Relaxed surfaces of Bi2AgPO6 (Pna21)

Miller indices refer to the conventional cell with roughly a = 11.9 Å, b = 8.5 Å, c = 5.6 Å. A slab's termination, or an adsorbate's site, needn't be the most stable one. Unless it was free, the lattice is the bulk crystal's, which may come from another functional.

A (110) slab (8 Ag, 16 Bi, 48 O and 8 P atoms), relaxed in r2SCAN+rVV10 with the first 34 atoms held:
80
Lattice="5.653 0 0 0 14.5794 0 0 0 28.1145" pbc="T T F"
O 2.709 8.183 11.549
O 0.005 8.289 11.553
O 5.536 0.646 11.73
Ag 1.406 2.592 11.678
O 3.32 11.853 11.716
O 2.832 0.618 11.832
Bi 1.399 9.854 12.185
P 4.056 4.084 12.467
O 5.584 4.271 12.512
O 3.32 5.383 12.838
O 5.584 11.826 12.875
P 4.056 11.811 13.066
Ag 4.233 7.542 13.386
Bi 4.226 0.743 13.515
O 3.606 3.001 13.486
O 3.606 10.511 13.788
O 3.632 13.023 13.94
O 0.805 6.629 14.174
O 0.779 9.14 14.326
O 0.779 2.071 14.629
Bi 1.399 4.328 14.6
Ag 1.406 12.109 14.728
P 1.23 7.84 15.048
O 2.757 7.825 15.24
O 0.493 14.268 15.276
O 2.757 0.801 15.603
P 1.23 0.988 15.647
Bi 4.226 9.797 15.93
O 0.005 4.454 16.283
Ag 4.233 2.48 16.437
O 2.709 4.425 16.385
O 0.493 7.798 16.399
O 2.832 11.362 16.561
O 5.536 11.468 16.565
O 0.651 4.062 7.524
O 0.465 1.5 7.767
O 1.106 11.623 7.79
Bi 1.117 13.873 7.785
Ag 1.368 7.212 8.138
P 1.008 2.836 8.343
O 0.496 9.232 8.358
O 2.496 2.684 8.682
P 1.308 10.465 8.79
O 2.802 10.111 8.926
Bi 4.21 4.581 9.008
Ag 4.161 11.818 9.39
O 5.428 13.754 9.401
O 2.482 14.024 9.377
O 2.749 6.272 9.612
O 0.17 3.026 9.695
O 5.42 6.211 9.781
Bi 4.187 8.14 9.886
Bi 4.148 0.989 9.972
O 0.777 10.959 10.183
O 3.605 3.647 11.042
Bi 1.357 13.565 11.247
Bi 1.375 6.374 11.361
Bi 4.201 13.277 16.754
Bi 4.184 6.086 16.868
O 0.778 1.425 17.072
O 3.603 8.693 17.932
Bi 1.321 4.082 18.142
Bi 1.36 11.511 18.228
O 2.593 13.44 18.334
O 2.996 2.046 18.42
O 5.576 13.38 18.502
O 5.309 5.627 18.737
O 2.601 5.897 18.714
Ag 1.335 7.833 18.725
Bi 1.384 0.49 19.106
O 5.628 9.54 19.188
P 4.134 9.186 19.325
O 5.323 2.388 19.433
P 3.834 2.235 19.771
O 3.322 10.42 19.757
Ag 4.195 12.44 19.977
O 3.291 3.572 20.348
Bi 3.943 5.779 20.33
O 3.932 8.028 20.324
O 3.478 1.009 20.59

A (100) slab (4 Ag, 8 Bi, 24 O and 4 P atoms), relaxed in r2SCAN+rVV10:
40
Lattice="5.653 0 0 0 8.599 0 0 0 26.3829" pbc="T T F"
O 3.212 5.01 7.475
O 3.543 2.483 7.938
O 5.49 4.063 8.197
P 3.956 3.935 8.251
Ag 1.408 2.361 8.691
Bi 4.178 0.116 9.111
Bi 1.46 5.643 9.094
O 3.479 4.215 9.762
O 5.634 7.295 9.965
O 2.698 7.269 10.073
O 5.637 1.373 10.205
O 2.979 1.245 10.579
O 0.851 4.511 10.923
Bi 1.367 8.466 11.338
Bi 4.291 2.813 11.376
Ag 4.256 6.233 11.683
P 1.286 4.691 12.415
O 2.807 4.513 12.565
O 0.874 6.124 12.841
O 0.514 3.633 13.212
O 3.34 7.932 13.171
O 3.7 1.824 13.542
O 5.634 0.214 13.818
P 4.113 0.392 13.968
Ag 1.429 1.934 14.7
Bi 4.194 4.166 15.045
Bi 1.464 7.113 15.007
O 3.678 0.211 15.46
O 0.153 5.544 15.804
O 2.81 5.673 16.178
O 5.525 2.969 16.31
O 2.808 2.996 16.418
O 0.652 8.515 16.621
Bi 4.287 1.343 17.289
Bi 1.351 4.416 17.272
Ag 4.235 6.66 17.692
P 1.13 8.234 18.132
O 2.663 8.363 18.186
O 0.717 6.783 18.445
O 0.385 0.71 18.908

A (201) slab (12 Ag, 24 Bi, 72 O and 12 P atoms), relaxed in r2SCAN+rVV10 with the first 52 atoms held:
120
Lattice="8.599 0 0 0 16.3231 0 0 0 26.8733" pbc="T T F"
Bi 2.804 5.717 11.219
Bi 1.495 13.879 11.219
O 7.228 3.742 11.307
O 5.671 11.903 11.307
Ag 6.188 5.944 11.446
Ag 6.71 14.105 11.446
Ag 2.411 1.897 11.478
O 1.306 4.107 11.488
Ag 1.889 10.058 11.478
O 2.994 12.269 11.488
Bi 5.795 2.133 11.695
Bi 7.104 10.295 11.695
O 7.904 7.601 11.771
O 4.995 15.762 11.771
O 1.791 7.65 12.251
O 2.508 15.811 12.251
O 4.487 3.89 12.522
O 8.412 12.051 12.522
P 0.371 7.689 12.877
P 3.929 15.851 12.877
O 7.293 1.928 13.315
Bi 8.519 3.767 13.281
O 5.605 10.09 13.315
Bi 4.38 11.928 13.281
O 4.112 0.904 13.574
O 0.187 9.066 13.574
Bi 0.08 0.151 13.728
O 1.371 2.124 13.673
Bi 4.219 8.313 13.728
O 2.928 10.286 13.673
P 4.67 4.642 13.87
O 6.091 5.27 13.884
O 3.604 5.751 13.913
O 0.225 6.542 13.892
P 8.228 12.803 13.87
O 6.808 13.431 13.884
O 0.695 13.912 13.913
O 4.075 14.703 13.892
O 4.524 3.674 15.057
O 8.374 11.835 15.057
Bi 2.804 1.802 15.296
Bi 1.495 9.963 15.296
O 5.671 7.988 15.385
O 7.228 16.149 15.385
Ag 6.188 2.028 15.523
Ag 6.71 10.19 15.523
O 1.306 0.192 15.566
Ag 1.889 6.143 15.555
O 2.994 8.353 15.566
Ag 2.411 14.304 15.555
Bi 7.104 6.379 15.773
Bi 5.795 14.541 15.773
Ag 5.339 1.537 7.217
Ag 7.559 9.698 7.217
O 7.349 7.622 7.328
O 5.55 15.783 7.328
O 4.688 3.48 7.63
O 8.211 11.642 7.63
Bi 5.729 6.287 7.746
Bi 7.17 14.449 7.746
O 4.495 7.847 8.549
O 8.404 16.009 8.549
O 2.295 3.527 8.588
O 2.004 11.689 8.588
P 3.791 3.6 8.879
P 0.508 11.762 8.879
O 7.079 5.972 9.327
Bi 8.425 7.645 9.336
O 5.82 14.134 9.327
Bi 4.474 15.806 9.336
O 4.151 5.016 9.467
O 0.148 13.177 9.467
Bi 0.234 3.963 9.606
Bi 4.065 12.125 9.606
O 1.235 6.04 9.7
O 3.064 14.201 9.7
P 8.16 0.428 9.891
O 6.687 0.908 9.89
O 4.142 2.508 9.93
P 4.739 8.589 9.891
O 6.212 9.07 9.89
O 0.158 10.67 9.93
O 0.515 1.612 10.02
O 3.784 9.773 10.02
O 4.511 7.615 11.069
O 8.388 15.777 11.069
O 7.907 3.745 15.94
O 4.992 11.907 15.94
O 1.784 3.903 16.392
O 0.246 8.078 16.376
O 2.516 12.065 16.392
O 4.053 16.239 16.376
O 5.231 5.935 16.939
O 7.668 14.096 16.939
P 0.357 3.698 17.048
P 3.942 11.86 17.048
Bi 4.463 7.923 17.267
Bi 8.436 16.085 17.267
O 4.885 1.919 17.633
Bi 3.885 4.334 17.563
O 8.013 10.081 17.633
Bi 0.414 12.495 17.563
P 4.641 0.405 17.746
P 8.258 8.567 17.746
O 0.358 2.401 17.835
O 3.941 10.563 17.835
O 0.085 4.96 17.949
O 2.812 6.315 17.879
O 6.968 7.755 17.938
O 4.215 13.121 17.949
O 1.488 14.477 17.879
O 5.931 15.916 17.938
O 3.611 0.104 18.872
O 0.688 8.265 18.872
Ag 2.305 1.89 19.028
Ag 1.994 10.052 19.028
O 2.64 4.111 19.423
Bi 1.433 5.832 19.375
O 1.659 12.272 19.423
Bi 2.867 13.994 19.375

A (310) slab (12 Ag, 24 Bi, 72 O and 12 P atoms), relaxed in r2SCAN+rVV10 with the first 40 atoms held:
120
Lattice="5.653 0 0 0 28.3566 0 0 0 25.9803" pbc="T T F"
Bi 4.226 2.083 11.61
O 3.632 11.205 11.62
Ag 4.233 15.77 11.739
O 3.32 26.533 11.741
O 0.779 17.624 11.775
O 0.779 3.786 11.931
Bi 4.238 22.405 11.912
Bi 4.238 8.373 11.978
O 0.005 6.673 12.206
O 2.709 6.699 12.309
O 3.32 13.62 12.318
P 4.056 12.305 12.631
O 5.584 12.49 12.578
O 2.832 20.656 12.636
O 5.536 20.75 12.587
Ag 1.406 10.617 12.673
O 5.584 27.077 12.765
O 0.805 15.36 12.873
Bi 4.226 18.982 12.852
P 4.056 27.158 12.939
P 1.23 16.844 13.042
O 3.632 0.286 13.108
Bi 1.399 25.02 13.129
O 2.757 16.925 13.216
P 1.23 3.34 13.349
Ag 4.233 5.028 13.307
O 0.005 23.347 13.345
O 2.757 3.156 13.402
O 2.709 23.252 13.393
O 0.493 2.026 13.662
O 5.536 8.947 13.672
O 2.832 8.972 13.774
Bi 1.411 7.273 14.002
O 3.606 11.86 14.05
Bi 1.411 21.597 14.069
O 0.493 17.469 14.239
O 3.606 26.378 14.205
Ag 1.406 28.232 14.242
O 0.805 4.44 14.36
Bi 1.399 13.563 14.37
Bi 1.231 26.258 7.382
O 3.741 3.002 8.212
O 0.281 9.722 8.157
O 1.095 24.388 8.261
O 3.283 18.553 8.37
Bi 4.107 0.717 8.47
Bi 4.194 14.588 8.477
O 3.229 5.461 8.587
O 5.511 27.15 8.631
O 2.571 27.173 8.677
Ag 3.892 7.555 8.845
O 2.803 12.942 9.031
P 4.032 4.266 9.074
O 5.545 4.53 9.14
O 5.42 12.908 9.185
Ag 1.406 2.831 9.307
P 0.912 9.133 9.402
Bi 4.183 11.171 9.356
O 5.58 19.098 9.373
O 2.451 9.184 9.49
P 4.044 19.233 9.509
O 0.469 7.637 9.569
Bi 1.54 17.436 9.645
O 0.097 15.503 9.668
Ag 4.264 25.47 9.705
O 3.663 20.669 9.811
P 1.372 24.018 9.792
O 2.812 15.482 9.862
O 5.536 1.131 9.991
O 2.86 23.832 9.994
O 2.85 1.026 10.187
O 0.545 22.82 10.17
O 3.507 3.937 10.527
Bi 1.389 13.825 10.459
Ag 1.412 20.642 10.504
Bi 1.368 27.655 10.52
O 0.302 9.936 10.615
O 0.872 25.275 10.601
Bi 1.34 5.809 10.717
O 3.579 18.335 10.775
O 0.752 25.667 15.205
Bi 4.166 9.837 15.264
O 3.128 5.71 15.365
O 3.699 18.728 15.38
Bi 4.215 1.821 15.522
O 0.68 11.708 15.453
Bi 4.195 16.347 15.461
Ag 4.238 23.36 15.476
O 0.023 14.62 15.794
O 3.371 21.182 15.811
O 2.709 14.514 15.989
O 0.034 20.17 15.986
O 5.638 0.163 16.119
P 4.199 19.985 16.188
O 0.836 23.333 16.169
O 2.924 0.142 16.313
Ag 1.438 18.532 16.275
Bi 4.367 26.566 16.336
O 3.296 8.008 16.412
O 5.278 6.462 16.49
P 1.218 24.769 16.471
Bi 1.356 4.475 16.624
P 3.738 6.513 16.578
O 2.754 24.904 16.608
Ag 4.232 12.815 16.673
O 2.593 2.737 16.796
O 2.719 11.115 16.84
O 5.63 2.703 16.949
P 1.205 11.38 16.907
Ag 1.066 8.091 17.135
O 5.397 16.83 17.303
O 2.685 16.853 17.349
O 0.402 10.184 17.393
Bi 1.368 1.057 17.503
Bi 1.281 14.929 17.511
O 0.456 25.449 17.61
O 3.922 19.614 17.72
O 3.107 5.923 17.823
O 0.914 12.643 17.769
Bi 4.058 17.745 18.598
